Relaxed crystal structures

Ba4Nb6O19 (I23), relaxed in r2SCAN+rVV10:
{"group": "I23", "cell": {"a": 9.567}, "sites": [["Ba", "8c", 0.1529, 0.1529, 0.1529], ["Nb", "12e", 0.1597, 0.5, 0], ["O", "2a", 0, 0, 0], ["O", "12d", 0.3641, 0, 0], ["O", "24f", -0.0215, 0.2919, 0.3464]]}
